Relaxed structures from a DFT study of an adatom of Cl on free-standing monolayer PdSe2 (pentagonal)

They can include metastable forms and reference structures, such as a clean host or a free molecule. Learned potentials proposed many of the starting structures, and made any amorphous part.

A slab (ClPd24Se48, charge +2, net moment 1 μB), relaxed in r2SCAN+rVV10:
73
Lattice="16.9274 11.692 0 -16.9274 11.692 0 0 0 18" pbc="T T F"
Se 2.872 4.378 7.308
Se -1.246 1.397 7.418
Se -1.258 7.256 7.439
Se 4.437 7.268 7.427
Se -14.118 10.119 7.425
Se 2.817 10.18 7.442
Se -12.439 13.043 7.401
Se -2.885 4.316 7.478
Se -6.866 7.236 7.502
Se 10.063 7.241 7.487
Se 14.068 10.147 7.451
Se -8.473 10.169 7.501
Se -2.851 10.164 7.488
Se 8.447 10.171 7.505
Se -6.86 13.086 7.486
Se -1.23 13.083 7.491
Se 4.43 13.097 7.496
Se 10.061 13.084 7.496
Se -8.468 16.02 7.468
Se -2.845 16.001 7.488
Se 2.808 16.002 7.48
Se 8.445 16.013 7.522
Se -1.232 18.924 7.464
Se 4.434 18.918 7.487
Pd 5.036 3.617 8.144
Pd 2.196 6.559 8.133
Pd -0.662 3.651 8.204
Pd 7.841 6.552 8.235
Pd -11.904 9.464 8.234
Pd -0.62 9.47 8.211
Pd 5.026 9.481 8.233
Pd -14.682 12.354 8.156
Pd -9.081 12.399 8.243
Pd 2.205 12.398 8.236
Pd 13.483 12.384 8.223
Pd -0.62 15.313 8.236
Pd -3.447 18.236 8.234
Pd 2.203 18.235 8.227
Pd -0.629 21.158 8.198
Pd -3.453 6.549 8.251
Pd -9.085 6.55 8.272
Pd -6.262 9.471 8.261
Pd 10.666 9.47 8.251
Pd -3.447 12.393 8.253
Pd 7.846 12.394 8.272
Pd -6.263 15.319 8.253
Pd 5.023 15.319 8.268
Pd 10.663 15.315 8.265
Se 1.563 2.904 8.61
Se -0.006 0.006 8.924
Se 5.612 5.846 8.945
Se -0.027 5.893 8.947
Se 1.61 8.775 8.946
Se -4.05 2.915 9.017
Se -5.667 5.857 9.035
Se -9.691 8.785 9.011
Se -4.045 8.776 9.015
Se 7.237 8.777 9.006
Se -11.299 11.699 8.994
Se -5.666 11.706 9.024
Se -0.011 11.689 8.984
Se 5.622 11.703 9.017
Se 11.277 11.699 9.014
Se -9.696 14.637 8.973
Se -4.046 14.621 9.01
Se 1.599 14.626 9.009
Se 7.239 14.623 9.03
Se -0.019 17.543 8.981
Se -5.662 17.551 9.017
Se 5.623 17.551 9.028
Se -4.039 20.464 8.997
Se 1.587 20.468 8.974
Cl 2.134 3.366 10.692

A slab (ClPd24Se48, charge +1), relaxed in r2SCAN+rVV10:
73
Lattice="16.9274 11.692 0 -16.9274 11.692 0 0 0 18" pbc="T T F"
Se 2.871 4.376 7.306
Se -1.246 1.395 7.423
Se -1.261 7.259 7.416
Se 4.432 7.264 7.405
Se -14.119 10.12 7.427
Se 2.821 10.183 7.421
Se -12.44 13.038 7.391
Se -8.463 16.019 7.443
Se -2.885 4.315 7.471
Se -6.871 7.24 7.481
Se 10.064 7.244 7.481
Se 14.066 10.145 7.459
Se -8.474 10.165 7.483
Se -2.845 10.174 7.466
Se 8.453 10.167 7.47
Se -6.86 13.084 7.473
Se -1.233 13.091 7.468
Se 4.423 13.094 7.467
Se 10.057 13.092 7.482
Se -2.841 16.008 7.477
Se 2.809 16.004 7.474
Se 8.445 16.007 7.494
Se -1.231 18.925 7.471
Se 4.433 18.914 7.467
Pd 5.038 3.613 8.127
Pd 2.194 6.559 8.119
Pd -0.662 3.653 8.199
Pd -9.085 6.546 8.249
Pd -3.454 6.552 8.231
Pd 7.841 6.552 8.213
Pd -11.904 9.462 8.222
Pd -6.263 9.471 8.242
Pd -0.619 9.474 8.188
Pd 5.028 9.479 8.204
Pd 10.665 9.472 8.243
Pd -14.682 12.356 8.156
Pd -9.08 12.397 8.229
Pd -3.445 12.398 8.241
Pd 2.203 12.396 8.215
Pd 7.844 12.393 8.242
Pd 13.482 12.384 8.223
Pd -6.261 15.316 8.233
Pd -0.622 15.315 8.233
Pd 5.023 15.317 8.247
Pd -3.444 18.238 8.242
Pd 2.205 18.235 8.223
Pd -0.631 21.159 8.209
Pd 10.66 15.319 8.256
Se 1.56 2.904 8.601
Se -0.002 0.008 8.932
Se 5.615 5.844 8.925
Se -0.031 5.9 8.933
Se 1.609 8.777 8.92
Se -4.056 2.918 9.011
Se -5.668 5.863 9.014
Se -9.694 8.778 8.997
Se -4.044 8.781 8.992
Se 7.239 8.781 8.987
Se -11.294 11.695 8.985
Se -5.66 11.703 9.007
Se -0.013 11.696 8.974
Se 5.624 11.7 8.989
Se 11.272 11.701 8.997
Se -9.693 14.638 8.954
Se -4.047 14.626 9.006
Se 1.595 14.619 8.993
Se 7.236 14.619 9.015
Se -5.659 17.543 9.004
Se -0.01 17.544 8.991
Se 5.627 17.545 9.014
Se -4.049 20.466 9.008
Se 1.586 20.464 8.972
Cl 2.133 3.374 10.694

A slab (ClPd24Se48, charge +1), relaxed in r2SCAN+rVV10:
73
Lattice="16.9274 11.692 0 -16.9274 11.692 0 0 0 18" pbc="T T F"
Se -6.858 7.231 7.346
Se 4.41 7.246 7.326
Se 10.058 7.25 7.306
Se -8.48 10.164 7.322
Se -2.828 10.169 7.344
Se 2.8 10.168 7.349
Se 8.442 10.17 7.322
Se -6.873 13.083 7.325
Se -8.482 16.006 7.304
Se -2.814 4.298 7.422
Se 2.799 4.32 7.36
Se -1.222 7.234 7.361
Se -12.543 13.073 7.376
Se -1.213 13.095 7.388
Se 4.417 13.09 7.365
Se 10.071 13.091 7.366
Se -2.823 16.014 7.402
Se 8.46 16.008 7.371
Se 4.397 18.914 7.433
Se -1.204 1.358 7.547
Se -14.203 10.162 7.497
Se 2.786 16.028 7.455
Se 14.124 10.153 7.613
Se -1.188 18.956 7.599
Pd 5.022 3.623 8.091
Pd -9.077 6.546 8.115
Pd -3.436 6.545 8.129
Pd 7.844 6.548 8.065
Pd 2.202 6.553 8.113
Pd -11.929 9.463 8.148
Pd -6.264 9.469 8.088
Pd -0.619 9.467 8.118
Pd 5.02 9.472 8.095
Pd 10.653 9.474 8.105
Pd -9.09 12.393 8.084
Pd -3.439 12.398 8.114
Pd 2.206 12.389 8.139
Pd 7.845 12.393 8.103
Pd -6.267 15.315 8.075
Pd 5.021 15.315 8.142
Pd 10.669 15.318 8.144
Pd -0.599 3.627 8.206
Pd -0.619 15.313 8.199
Pd -3.44 18.239 8.182
Pd -14.728 12.417 8.258
Pd 13.482 12.391 8.266
Pd 2.208 18.243 8.282
Pd -0.571 21.168 8.485
Se 5.633 5.855 8.834
Se -9.69 8.781 8.839
Se 7.239 8.774 8.84
Se -5.663 11.699 8.846
Se -9.681 14.628 8.84
Se -5.685 17.545 8.841
Se -5.657 5.864 8.89
Se -0.01 5.877 8.907
Se -4.047 8.784 8.857
Se 1.602 8.781 8.879
Se -11.297 11.701 8.878
Se -0.011 11.688 8.895
Se 5.634 11.694 8.87
Se 11.226 11.702 8.92
Se -4.069 14.619 8.882
Se 1.597 14.601 8.943
Se 7.242 14.615 8.878
Se 5.653 17.534 8.917
Se -4.055 2.945 8.953
Se 1.643 2.985 8.96
Se -0.006 17.512 9.039
Se -4.127 20.434 8.978
Se 1.736 20.471 9.15
Se 0.017 0.111 9.166
Cl -1.136 20.639 10.696

A slab (ClPd24Se48, net moment 1 μB), relaxed in r2SCAN+rVV10:
73
Lattice="16.9274 11.692 0 -16.9274 11.692 0 0 0 18" pbc="T T F"
Se 2.802 4.317 7.318
Se -6.865 7.237 7.322
Se -1.227 7.234 7.327
Se 4.415 7.243 7.305
Se 10.063 7.242 7.307
Se -8.478 10.162 7.31
Se -2.832 10.166 7.315
Se 2.804 10.168 7.313
Se 8.444 10.17 7.302
Se -12.522 13.082 7.318
Se -6.867 13.083 7.304
Se -1.222 13.098 7.334
Se 4.413 13.096 7.332
Se 10.07 13.087 7.346
Se -8.478 16.009 7.299
Se 8.454 16.008 7.335
Se -2.828 4.298 7.375
Se -14.151 10.153 7.383
Se -2.822 16.027 7.359
Se 2.796 16.022 7.381
Se 4.402 18.925 7.368
Se -1.215 1.362 7.457
Se 14.099 10.148 7.527
Se -1.206 18.94 7.481
Pd -0.611 3.62 8.14
Pd 5.022 3.623 8.065
Pd -9.081 6.547 8.087
Pd -3.44 6.542 8.094
Pd 2.203 6.549 8.076
Pd 7.844 6.548 8.057
Pd -11.908 9.468 8.091
Pd -6.262 9.47 8.072
Pd -0.62 9.468 8.078
Pd 5.02 9.471 8.067
Pd 10.654 9.468 8.087
Pd -14.72 12.398 8.143
Pd -9.084 12.393 8.066
Pd -3.44 12.396 8.078
Pd 2.201 12.393 8.091
Pd 7.843 12.394 8.08
Pd -6.265 15.313 8.065
Pd -0.615 15.318 8.129
Pd 5.022 15.319 8.108
Pd 10.665 15.317 8.109
Pd 13.482 12.387 8.212
Pd -3.444 18.238 8.157
Pd 2.203 18.243 8.188
Pd -0.608 21.151 8.377
Se 5.631 5.853 8.819
Se -9.688 8.78 8.835
Se -4.047 8.778 8.833
Se 1.599 8.779 8.835
Se 7.237 8.777 8.82
Se -11.297 11.702 8.833
Se -5.657 11.7 8.829
Se -0.016 11.694 8.844
Se 5.628 11.697 8.838
Se -9.688 14.623 8.822
Se -4.056 14.62 8.843
Se -5.678 17.538 8.842
Se -4.058 2.94 8.909
Se 1.622 2.951 8.88
Se -5.659 5.861 8.855
Se -0.008 5.862 8.855
Se 11.241 11.694 8.89
Se 1.598 14.61 8.884
Se 7.24 14.619 8.852
Se 5.64 17.544 8.87
Se 0.025 0.065 9.029
Se -0.008 17.524 8.96
Se -4.114 20.442 8.951
Se 1.688 20.476 9.006
Cl -1.15 20.603 10.701

A slab (ClPd24Se48, net moment 1 μB), relaxed in r2SCAN+rVV10:
73
Lattice="16.9274 11.692 0 -16.9274 11.692 0 0 0 18" pbc="T T F"
Se 2.825 4.32 7.043
Se 4.425 7.253 7.013
Se 2.813 10.173 7.016
Se -1.232 13.084 7.038
Se 4.423 13.097 7.043
Se -2.832 4.305 7.127
Se -6.867 7.24 7.093
Se -1.229 7.228 7.074
Se 10.062 7.242 7.063
Se -14.135 10.168 7.144
Se -8.482 10.166 7.096
Se -2.84 10.158 7.059
Se 8.455 10.17 7.059
Se 14.092 10.168 7.1
Se -12.536 13.075 7.135
Se -6.875 13.084 7.072
Se 10.066 13.092 7.086
Se -8.479 16.009 7.066
Se -2.84 16.011 7.053
Se 2.809 16.017 7.058
Se 8.454 16.014 7.085
Se -1.228 18.933 7.071
Se 4.413 18.944 7.099
Se -1.212 1.387 7.165
Pd 5.024 3.63 7.816
Pd -9.085 6.548 7.85
Pd 2.208 6.55 7.766
Pd 7.842 6.553 7.812
Pd -6.263 9.471 7.844
Pd -0.617 9.467 7.799
Pd 5.024 9.476 7.79
Pd 10.664 9.469 7.833
Pd -9.087 12.397 7.85
Pd -3.442 12.391 7.814
Pd 2.204 12.396 7.788
Pd 7.844 12.396 7.825
Pd -6.264 15.315 7.823
Pd -0.623 15.311 7.805
Pd 5.022 15.32 7.823
Pd -3.444 18.236 7.826
Pd 2.196 18.236 7.842
Pd -0.632 3.63 7.926
Pd -3.439 6.543 7.859
Pd -11.911 9.475 7.878
Pd 13.485 12.389 7.88
Pd 10.665 15.318 7.859
Pd -0.628 21.154 7.869
Pd -14.733 12.372 7.968
Se 5.618 5.867 8.548
Se 1.608 8.779 8.534
Se -0.009 11.697 8.549
Se -4.057 2.926 8.642
Se -5.658 5.856 8.619
Se 0.006 5.879 8.608
Se -9.69 8.776 8.616
Se -4.043 8.78 8.593
Se 7.233 8.782 8.567
Se -11.291 11.703 8.64
Se -5.654 11.703 8.591
Se 5.623 11.702 8.565
Se 11.262 11.694 8.609
Se -9.691 14.634 8.597
Se -4.045 14.62 8.575
Se 1.593 14.617 8.563
Se 7.233 14.621 8.592
Se -5.66 17.543 8.584
Se -0.023 17.533 8.584
Se 5.626 17.543 8.604
Se 1.582 20.448 8.639
Se -4.053 20.46 8.601
Se 1.564 2.917 8.664
Se 16.893 11.667 8.691
Cl 1.033 2.634 10.987

A slab (ClPd24Se48, net moment 1 μB), relaxed in r2SCAN+rVV10:
73
Lattice="16.9274 11.692 0 -16.9274 11.692 0 0 0 18" pbc="T T F"
Se -14.106 10.172 7.182
Se -12.509 13.094 7.237
Se 4.435 18.923 7.244
Se -1.234 1.389 7.274
Se -2.837 4.321 7.283
Se 2.806 4.322 7.257
Se -6.867 7.244 7.285
Se -1.226 7.242 7.283
Se 4.418 7.244 7.276
Se 10.06 7.246 7.294
Se -8.477 10.166 7.274
Se -2.836 10.167 7.286
Se 2.806 10.163 7.285
Se 8.45 10.166 7.296
Se 14.082 10.169 7.307
Se -6.87 13.091 7.285
Se -1.225 13.092 7.293
Se 4.419 13.081 7.285
Se 10.06 13.087 7.297
Se -8.477 16.012 7.284
Se -2.836 16.012 7.289
Se 2.806 15.994 7.273
Se 8.452 16.013 7.288
Se -1.223 18.943 7.289
Pd -0.618 3.621 8.024
Pd 5.02 3.626 8.019
Pd -3.441 6.55 8.045
Pd 2.202 6.546 8.032
Pd 7.843 6.547 8.046
Pd -9.085 6.552 8.04
Pd -11.906 9.468 7.994
Pd -6.264 9.473 8.043
Pd -0.62 9.47 8.045
Pd 5.022 9.47 8.046
Pd -14.723 12.394 7.992
Pd -9.091 12.395 8.029
Pd -3.441 12.396 8.047
Pd 2.201 12.391 8.046
Pd -6.262 15.319 8.047
Pd 5.023 15.314 8.038
Pd 2.225 18.232 8.041
Pd 10.663 9.473 8.062
Pd 7.843 12.395 8.053
Pd 13.481 12.398 8.058
Pd -0.619 15.321 8.05
Pd 10.666 15.319 8.05
Pd -3.44 18.242 8.052
Pd -0.627 21.183 8.056
Se 1.6 20.488 8.675
Se -0.005 0.033 8.818
Se -4.044 2.938 8.809
Se 1.602 2.921 8.773
Se -0.01 5.846 8.793
Se -5.656 5.857 8.806
Se 5.624 5.85 8.794
Se -9.701 8.784 8.788
Se -4.048 8.779 8.805
Se 1.595 8.772 8.802
Se 7.235 8.774 8.81
Se -11.316 11.699 8.766
Se -5.658 11.702 8.804
Se -0.014 11.698 8.808
Se 5.627 11.698 8.811
Se 11.266 11.704 8.825
Se -9.698 14.621 8.793
Se -4.048 14.624 8.808
Se 1.596 14.62 8.805
Se 7.236 14.626 8.805
Se -5.655 17.547 8.809
Se 5.627 17.548 8.789
Se -0.004 17.554 8.803
Se -4.051 20.467 8.824
Cl 2.085 21.845 10.818

A slab (ClPd24Se48, charge +1), relaxed in HSE06:
73
Lattice="17.0428 11.6918 0 -17.0428 11.6918 0 0 0 17" pbc="T T F"
Se 2.891 4.373 6.831
Se -1.252 1.404 6.902
Se -2.879 4.311 6.947
Se -6.924 7.237 6.926
Se 10.121 7.241 6.91
Se -1.277 7.258 6.881
Se 4.437 7.25 6.879
Se -14.205 10.126 6.892
Se 14.177 10.148 6.9
Se -8.522 10.16 6.925
Se -2.853 10.169 6.907
Se 2.848 10.175 6.876
Se 8.521 10.165 6.903
Se -12.539 13.031 6.872
Se -6.917 13.078 6.906
Se -1.25 13.088 6.896
Se 4.441 13.089 6.901
Se 10.119 13.092 6.923
Se -8.515 16.015 6.883
Se -2.85 16.006 6.9
Se 2.84 16.004 6.903
Se 8.517 16.004 6.931
Se -1.245 18.926 6.901
Se 4.455 18.914 6.908
Pd 5.076 3.609 7.585
Pd 2.2 6.566 7.599
Pd 7.897 6.553 7.631
Pd -0.625 9.48 7.622
Pd 5.062 9.476 7.631
Pd -14.782 12.353 7.617
Pd -3.467 12.399 7.65
Pd 2.216 12.398 7.631
Pd -6.303 15.316 7.639
Pd -0.626 15.317 7.636
Pd -3.465 18.238 7.646
Pd 2.222 18.234 7.636
Pd -0.634 21.158 7.631
Pd -0.663 3.659 7.676
Pd -9.145 6.544 7.665
Pd -3.478 6.554 7.666
Pd -11.981 9.459 7.653
Pd -6.304 9.472 7.662
Pd 10.738 9.471 7.652
Pd -9.136 12.393 7.655
Pd 7.898 12.393 7.653
Pd 13.576 12.386 7.653
Pd 5.059 15.316 7.655
Pd 10.734 15.32 7.68
Se 1.568 2.906 8.088
Se 5.674 5.846 8.345
Se 1.607 8.794 8.348
Se -4.098 2.918 8.427
Se -5.698 5.867 8.419
Se -0.039 5.918 8.381
Se -9.765 8.777 8.397
Se -4.082 8.788 8.394
Se 7.283 8.786 8.379
Se -17.034 11.695 8.356
Se -11.347 11.687 8.406
Se -5.686 11.708 8.397
Se -0.008 11.709 8.37
Se 5.673 11.703 8.379
Se 11.359 11.702 8.391
Se -9.757 14.639 8.36
Se -4.083 14.632 8.386
Se 1.596 14.626 8.377
Se 7.276 14.621 8.403
Se -5.685 17.546 8.384
Se -0.001 17.547 8.375
Se 5.678 17.544 8.404
Se -4.087 20.467 8.394
Se 1.585 20.461 8.376
Cl 2.079 3.308 10.169

A slab (ClPd24Se48, charge +1), relaxed in HSE06:
73
Lattice="17.0428 11.6918 0 -17.0428 11.6918 0 0 0 17" pbc="T T F"
Se 4.425 7.243 6.831
Se 10.123 7.254 6.841
Se -8.536 10.158 6.837
Se -6.93 13.078 6.833
Se -8.53 16.003 6.809
Se 2.822 4.313 6.876
Se -6.924 7.224 6.868
Se -1.248 7.23 6.885
Se -2.842 10.164 6.866
Se 2.826 10.168 6.864
Se 8.521 10.166 6.853
Se -12.647 13.069 6.901
Se -1.233 13.094 6.914
Se 4.434 13.092 6.89
Se 10.13 13.089 6.904
Se -2.84 16.008 6.947
Se 8.523 16.004 6.902
Se -2.827 4.294 6.955
Se -14.291 10.16 7.035
Se 2.814 16.028 6.993
Se 4.42 18.903 6.983
Se -1.231 1.354 7.086
Se 14.229 10.144 7.184
Se -1.204 18.949 7.186
Pd 5.053 3.623 7.579
Pd -9.144 6.546 7.626
Pd -3.466 6.544 7.635
Pd 7.897 6.547 7.551
Pd 2.214 6.553 7.604
Pd -6.314 9.466 7.581
Pd -0.626 9.467 7.615
Pd 5.052 9.471 7.581
Pd 10.727 9.476 7.637
Pd -9.153 12.393 7.571
Pd -3.466 12.394 7.615
Pd 2.218 12.39 7.639
Pd 7.898 12.391 7.608
Pd -6.316 15.31 7.572
Pd -0.606 3.626 7.719
Pd -12.01 9.462 7.655
Pd -0.628 15.308 7.716
Pd 5.054 15.314 7.661
Pd 10.739 15.319 7.656
Pd -3.466 18.233 7.721
Pd -14.832 12.421 7.774
Pd 13.568 12.391 7.792
Pd 2.228 18.239 7.815
Pd -0.567 21.166 8.021
Se 5.679 5.858 8.292
Se -9.767 8.788 8.327
Se -4.093 8.786 8.334
Se 1.602 8.784 8.348
Se 7.273 8.772 8.309
Se -5.699 11.699 8.317
Se 5.679 11.693 8.342
Se -9.761 14.632 8.301
Se -5.72 17.541 8.328
Se -4.095 2.95 8.444
Se -5.693 5.871 8.377
Se -0.001 5.88 8.383
Se -11.362 11.705 8.352
Se -0.003 11.689 8.375
Se 11.308 11.712 8.427
Se -4.117 14.612 8.369
Se 1.594 14.601 8.436
Se 7.279 14.615 8.367
Se 5.705 17.532 8.421
Se 1.645 2.994 8.451
Se -4.163 20.429 8.498
Se 0.017 17.499 8.559
Se 0.023 0.122 8.668
Se 1.747 20.48 8.663
Cl -1.099 20.672 10.191

A slab (ClPd24Se48, net moment 1 μB), relaxed in HSE06:
73
Lattice="17.0428 11.6918 0 -17.0428 11.6918 0 0 0 17" pbc="T T F"
Se 2.825 4.31 6.816
Se -6.925 7.23 6.822
Se -1.248 7.229 6.823
Se 4.431 7.239 6.788
Se 10.127 7.241 6.815
Se -8.529 10.156 6.803
Se -2.844 10.162 6.807
Se 2.831 10.167 6.802
Se 8.52 10.167 6.807
Se -12.623 13.075 6.821
Se -6.924 13.08 6.789
Se -1.241 13.095 6.83
Se 4.432 13.095 6.829
Se -8.524 16.007 6.785
Se 8.52 16.003 6.842
Se -2.84 4.295 6.879
Se -14.238 10.149 6.902
Se 10.13 13.082 6.859
Se -2.834 16.025 6.867
Se 2.825 16.021 6.885
Se 4.42 18.923 6.884
Se -1.234 1.361 6.965
Se 14.205 10.142 7.043
Se -1.227 18.939 7.005
Pd 5.054 3.622 7.53
Pd 2.216 6.548 7.544
Pd 7.897 6.548 7.524
Pd -6.307 9.468 7.541
Pd -0.626 9.467 7.547
Pd 5.053 9.47 7.531
Pd -9.145 12.393 7.53
Pd -3.465 12.394 7.548
Pd -6.309 15.311 7.537
Pd -0.617 3.621 7.624
Pd -9.145 6.546 7.57
Pd -3.465 6.542 7.572
Pd -11.989 9.469 7.581
Pd 10.729 9.468 7.584
Pd -14.823 12.398 7.635
Pd 2.214 12.392 7.563
Pd 7.897 12.392 7.56
Pd -0.621 15.315 7.611
Pd 5.055 15.318 7.589
Pd 10.737 15.317 7.597
Pd 13.574 12.387 7.699
Pd -3.471 18.236 7.651
Pd 2.216 18.241 7.679
Pd -0.617 21.151 7.884
Se 1.621 2.955 8.344
Se -5.689 5.864 8.315
Se 0.001 5.867 8.308
Se 5.677 5.856 8.256
Se -9.761 8.784 8.293
Se -4.086 8.782 8.282
Se 1.599 8.781 8.279
Se 7.272 8.776 8.267
Se -11.359 11.707 8.288
Se -5.69 11.702 8.271
Se -0.007 11.695 8.292
Se 5.675 11.696 8.285
Se -9.765 14.627 8.259
Se -4.097 14.617 8.298
Se 1.597 14.611 8.339
Se 7.277 14.619 8.311
Se -5.71 17.536 8.304
Se 5.688 17.544 8.335
Se -4.094 2.944 8.37
Se 11.33 11.697 8.363
Se 0.003 17.52 8.431
Se -4.147 20.442 8.427
Se 0.029 0.069 8.499
Se 1.68 20.477 8.481
Cl -1.12 20.651 10.215

A slab (ClPd24Se48, charge -1), relaxed in r2SCAN+rVV10:
73
Lattice="16.9274 11.692 0 -16.9274 11.692 0 0 0 18" pbc="T T F"
Se 4.412 7.228 6.997
Se 10.06 7.237 7.015
Se 2.795 10.161 6.995
Se 8.458 10.172 7.011
Se -1.231 13.074 7.029
Se 4.417 13.099 6.995
Se -2.836 16.006 7.029
Se 2.806 16.03 7.03
Se -1.225 18.937 7.044
Se 2.787 4.265 7.101
Se -6.861 7.243 7.112
Se -1.202 7.205 7.148
Se -2.834 10.144 7.08
Se -8.487 10.168 7.122
Se 14.122 10.196 7.091
Se -6.887 13.082 7.087
Se 10.077 13.093 7.061
Se -8.493 15.993 7.079
Se 8.465 16.023 7.062
Se 4.4 18.976 7.114
Se -2.785 4.303 7.181
Se -14.14 10.218 7.239
Se -1.178 1.384 7.253
Se -12.602 13.112 7.26
Pd 5.015 9.468 7.739
Pd -9.084 6.549 7.846
Pd 2.218 6.535 7.803
Pd 7.843 6.549 7.784
Pd -0.611 9.461 7.83
Pd 10.665 9.466 7.784
Pd -3.44 12.385 7.812
Pd 2.207 12.395 7.758
Pd 7.847 12.398 7.776
Pd -6.266 15.315 7.815
Pd -0.621 15.306 7.782
Pd 5.02 15.322 7.78
Pd 10.672 15.314 7.847
Pd -3.443 18.235 7.785
Pd 2.191 18.241 7.84
Pd 5.016 3.64 7.894
Pd -3.426 6.537 7.899
Pd -11.913 9.49 7.927
Pd -6.262 9.472 7.864
Pd -9.095 12.399 7.882
Pd 13.492 12.394 7.899
Pd -0.619 21.154 7.879
Pd -0.606 3.624 8.035
Pd -14.774 12.408 8.12
Se 1.619 8.776 8.547
Se 7.224 8.78 8.511
Se 0.004 11.698 8.543
Se 5.624 11.698 8.505
Se 1.598 14.618 8.529
Se 7.23 14.618 8.545
Se -5.66 17.55 8.545
Se -5.651 5.844 8.628
Se 5.621 5.889 8.557
Se -9.688 8.77 8.637
Se -4.043 8.777 8.618
Se -5.649 11.705 8.598
Se 11.258 11.684 8.584
Se -9.69 14.635 8.639
Se -4.043 14.621 8.555
Se -0.032 17.529 8.558
Se 5.624 17.538 8.579
Se -4.052 20.46 8.55
Se -4.058 2.926 8.659
Se 0.049 5.861 8.686
Se -11.293 11.712 8.697
Se 1.576 20.44 8.672
Se -0.061 23.335 8.793
Se 1.565 2.958 8.964
Cl 0.164 2.324 11.005

A slab (ClPd24Se48, charge -1), relaxed in HSE06:
73
Lattice="17.0428 11.6918 0 -17.0428 11.6918 0 0 0 17" pbc="T T F"
Se 4.435 13.097 6.439
Se 4.425 7.218 6.488
Se 10.116 7.233 6.483
Se 2.817 10.151 6.466
Se 8.524 10.167 6.47
Se -1.252 13.071 6.49
Se 10.139 13.094 6.524
Se -2.848 16.007 6.495
Se 2.834 16.033 6.479
Se 8.535 16.025 6.522
Se -1.246 18.94 6.516
Se 2.805 4.256 6.64
Se -6.914 7.243 6.593
Se -2.844 10.138 6.564
Se -8.535 10.169 6.609
Se 14.23 10.2 6.585
Se -6.947 13.079 6.572
Se -8.546 15.987 6.567
Se 4.42 18.982 6.583
Se -2.784 4.301 6.696
Se -1.213 7.194 6.664
Se -14.226 10.227 6.74
Se -1.195 1.386 6.785
Se -12.703 13.115 6.783
Pd 7.895 6.551 7.238
Pd 5.045 9.468 7.181
Pd 10.735 9.467 7.226
Pd 2.222 12.396 7.188
Pd 7.9 12.399 7.203
Pd -0.626 15.308 7.215
Pd 5.052 15.324 7.202
Pd -3.467 18.238 7.233
Pd 2.233 6.535 7.298
Pd -9.146 6.551 7.292
Pd -6.305 9.474 7.326
Pd -0.615 9.462 7.297
Pd -3.463 12.386 7.261
Pd -6.309 15.316 7.269
Pd 10.743 15.317 7.298
Pd 2.206 18.244 7.281
Pd 5.048 3.644 7.387
Pd -3.449 6.537 7.379
Pd -11.994 9.494 7.394
Pd -9.157 12.4 7.355
Pd 13.581 12.396 7.375
Pd -0.623 21.154 7.35
Pd -0.604 3.622 7.56
Pd -14.878 12.409 7.628
Se 7.262 8.788 7.929
Se 5.671 11.705 7.906
Se 1.601 14.624 7.932
Se 7.266 14.621 7.948
Se 5.674 5.9 8.006
Se 1.619 8.79 7.995
Se -5.676 11.711 8.035
Se 0.015 11.709 7.961
Se 11.335 11.687 8.009
Se -4.078 14.626 7.978
Se -0.021 17.531 7.973
Se 5.67 17.539 7.991
Se -5.689 17.555 7.97
Se -4.095 20.463 7.981
Se -4.104 2.931 8.109
Se -5.686 5.847 8.067
Se -9.763 8.77 8.072
Se -4.082 8.783 8.061
Se -9.76 14.638 8.094
Se 1.579 20.439 8.111
Se 0.061 5.869 8.173
Se -11.359 11.714 8.156
Se -0.054 23.327 8.269
Se 1.568 2.953 8.488
Cl 0.305 2.254 10.561

A slab (ClPd24Se48, charge -2, net moment 1 μB), relaxed in r2SCAN+rVV10:
73
Lattice="16.9274 11.692 0 -16.9274 11.692 0 0 0 18" pbc="T T F"
Se 2.774 4.304 6.865
Se -1.215 7.224 6.868
Se 10.086 7.244 6.942
Se 4.409 7.257 6.857
Se -2.811 10.172 6.868
Se 2.789 10.201 6.898
Se -12.54 13.056 6.914
Se -6.878 13.074 6.881
Se -8.469 16.014 6.882
Se -2.814 4.273 6.952
Se -6.901 7.221 6.979
Se -8.516 10.142 6.983
Se 8.475 10.186 6.966
Se -1.193 13.111 6.952
Se 10.069 13.082 7.018
Se -2.769 16.051 7.036
Se -1.179 1.335 7.092
Se -14.178 10.091 7.103
Se 4.395 13.144 7.057
Se 8.431 16.019 7.068
Se 14.176 10.127 7.152
Se 2.767 16.071 7.234
Se -1.146 18.923 7.276
Se 4.312 18.949 7.262
Pd 5.002 3.618 7.607
Pd 2.205 6.547 7.62
Pd 7.838 6.55 7.637
Pd -0.612 9.455 7.638
Pd -3.419 12.389 7.647
Pd -0.599 3.606 7.728
Pd -3.423 6.523 7.655
Pd -6.269 9.465 7.671
Pd 5.008 9.481 7.651
Pd 10.678 9.466 7.749
Pd -9.099 12.397 7.669
Pd -6.261 15.305 7.652
Pd -9.106 6.558 7.82
Pd -14.718 12.378 7.772
Pd 2.188 12.394 7.768
Pd 7.837 12.396 7.757
Pd 13.517 12.367 7.825
Pd 10.671 15.317 7.763
Pd -3.419 18.234 7.849
Pd -11.925 9.486 7.86
Pd -0.604 15.307 7.86
Pd 5.006 15.341 7.895
Pd 2.151 18.252 8.146
Pd -0.586 21.159 8.06
Se 0.002 5.858 8.403
Se 5.61 5.85 8.363
Se -4.034 8.769 8.363
Se 1.605 8.769 8.401
Se 7.212 8.764 8.4
Se -5.651 11.701 8.393
Se -9.716 14.631 8.369
Se -4.054 14.601 8.429
Se -4.03 2.925 8.495
Se 1.632 2.947 8.472
Se -5.637 5.867 8.478
Se -11.312 11.744 8.48
Se -0.036 11.666 8.456
Se 5.616 11.683 8.497
Se 11.275 11.691 8.533
Se -5.677 17.522 8.464
Se -9.691 8.799 8.564
Se 7.234 14.606 8.565
Se -4.063 20.454 8.598
Se -16.879 11.721 8.681
Se 1.584 14.572 8.664
Se 5.64 17.555 8.683
Se -0.059 17.475 8.821
Se 1.588 20.499 8.999
Cl 0.283 19.826 11.143
